Relaxed structures from a DFT study of interstitial H in amorphous InGaZnO4

They can include metastable forms and reference structures, such as a clean host or a free molecule. Learned potentials proposed many of the starting structures, and made any amorphous part.

A periodic cell (Ga24HIn24O96Zn24, charge -1), relaxed in HSE06:
169
Lattice="12.8387 0 0 0 12.8387 0 0 0 12.8387" pbc="T T T"
O 2.45 6.102 0.124
O 12.6 9.375 0.183
In 6.59 12.151 0.177
In 12.648 12.623 0.194
O 6.738 3.807 0.417
O 7.016 9.924 0.441
O 9.852 6.661 0.481
Zn 3.049 10.623 0.503
Zn 11.407 2.804 0.614
O 9.862 9.807 0.632
In 0.812 7.694 0.707
In 8.462 8.262 0.66
O 5.522 0.989 0.81
In 1.69 2.356 0.827
Ga 5.299 2.769 0.812
O 2.744 8.584 0.937
O 5.018 6.152 1.089
Zn 9.343 11.686 1.097
O 1.483 11.672 1.312
O 4.755 11.23 1.351
Zn 8.443 3.519 1.485
O 12.684 1.562 1.562
Ga 3.452 5.239 1.566
O 11.21 11.985 1.623
Zn 11.582 10.042 1.744
Zn 10.875 6.016 2.004
O 1.992 4.033 2.075
O 10.537 4.049 2.068
O 7.627 11.971 2.086
Zn 4.492 0.073 2.265
O 12.764 6.68 2.301
O 2.767 1.188 2.367
O 4.66 3.61 2.431
In 6.253 10.057 2.461
O 7.632 8.284 2.586
Zn 6.104 6.822 2.665
O 7.667 5.254 2.789
Ga 3.116 8.186 2.779
O 7.516 2.294 2.861
Ga 1.8 12.454 2.939
Zn 11.766 0.484 3.008
O 2.878 6.346 3.01
O 4.882 8.508 3.1
Ga 7.334 0.513 3.299
H 5.663 0.373 3.535
O 1.687 9.05 3.493
In 3.06 2.826 3.62
In 6.36 3.876 3.647
In 0.87 5.262 3.583
O 10.099 6.776 3.603
O 11.315 9.382 3.561
Ga 10.707 3.259 3.717
Zn 9.302 8.52 3.691
O 10.356 1.495 3.76
Zn 12.796 8.151 3.823
O 3.172 11.829 4.021
O 0.433 12.778 4.077
Ga 8.787 5.712 4.186
O 12.407 3.734 4.289
O 5.444 5.782 4.296
O 6.154 10.465 4.501
O 9.386 4.052 4.787
O 2.418 4.401 4.779
O 8.122 12.629 4.793
Ga 3.652 5.796 4.905
Zn 2.22 10.272 4.889
O 4.229 1.952 5.042
O 0.152 6.67 5.024
Zn 5.05 8.943 5.125
O 8.999 9.53 5.269
Zn 4.175 0.009 5.374
O 3.452 7.513 5.45
Zn 9.742 0.718 5.469
In 10.959 10.12 5.552
O 6.708 3.75 5.706
Ga 7.105 11.398 5.734
O 8.201 6.389 5.807
O 10.953 12.128 5.822
O 0.591 10.395 6.005
Ga 8.466 3.329 6.228
In 0.106 12.431 6.171
In 12.545 3.204 6.28
O 3.668 9.975 6.255
In 6.196 6.073 6.41
O 5.851 12.693 6.428
O 10.684 2.477 6.55
In 4.768 3.101 6.636
O 4.297 5.104 6.636
O 6.163 8.173 6.568
O 0.672 1.484 6.741
Zn 8.101 8.611 6.676
Ga 12.788 6.443 6.778
O 8.425 1.569 6.904
O 2.794 12.677 6.961
O 0.72 4.746 7.134
O 11.433 9.026 7.234
In 3.006 8.13 7.324
Zn 9.358 6.017 7.378
O 7.451 10.554 7.413
Ga 6.831 0.908 7.577
O 11.266 5.907 7.709
O 0.952 7.698 7.696
Ga 3.279 11.09 7.666
O 8.678 4.224 7.843
Ga 2.073 1.247 7.888
O 3.094 2.737 7.876
Ga 0.229 9.784 7.869
O 6.009 2.461 8.13
Zn 5.903 9.504 8.169
O 8.926 7.693 8.286
O 12.523 11.568 8.253
In 2.297 4.541 8.424
In 9.985 2.252 8.463
O 2.087 9.898 8.469
O 6.225 5.909 8.591
O 2.983 6.39 8.775
O 4.462 8.423 8.857
Zn 10.544 8.751 8.945
O 4.542 11.112 8.968
O 7.127 0.116 9.187
O 11.897 3.158 9.198
Ga 11.746 4.99 9.239
In 6.992 3.924 9.31
Ga 4.718 6.648 9.357
O 10.278 0.484 9.508
O 1.371 0.792 9.521
In 7.96 11.12 9.523
Ga 1.01 7.544 9.615
Ga 11.335 11.841 9.587
O 0.551 5.729 9.736
O 12.605 8.948 9.716
O 9.938 10.557 9.758
O 7.066 9.199 9.928
Zn 5.357 12.6 9.957
O 8.696 2.691 10.078
In 8.08 7.325 10.153
Zn 3.481 9.778 10.165
O 2.234 3.63 10.388
O 3.995 0.985 10.609
O 10.593 5.324 10.616
In 0.172 2.137 10.693
O 5.369 3.839 10.659
O 7.762 5.33 10.786
Ga 2.426 0.037 10.884
Ga 3.883 2.851 10.933
O 10.031 8.108 10.902
O 2.035 8.174 11.026
O 4.585 6.493 11.161
O 6.277 11.337 11.151
Zn 0.674 9.957 11.268
O 12.048 11.386 11.294
In 9.483 1.221 11.407
Zn 9.213 4.172 11.357
O 2.387 11.104 11.351
In 1.223 5.092 11.657
Ga 6.234 9.412 11.657
Zn 10.72 9.87 11.707
Ga 10.864 6.723 11.795
O 4.432 9.206 11.821
O 11.525 1.262 11.881
O 1.435 0.94 12.129
O 7.09 7.579 12.056
In 6.107 5.481 12.177
O 12.617 6.545 12.191
Ga 3.503 7.615 12.197
O 8.584 12.538 12.346
O 0.244 3.471 12.394
O 9.52 2.914 12.768
O 3.639 3.087 12.79
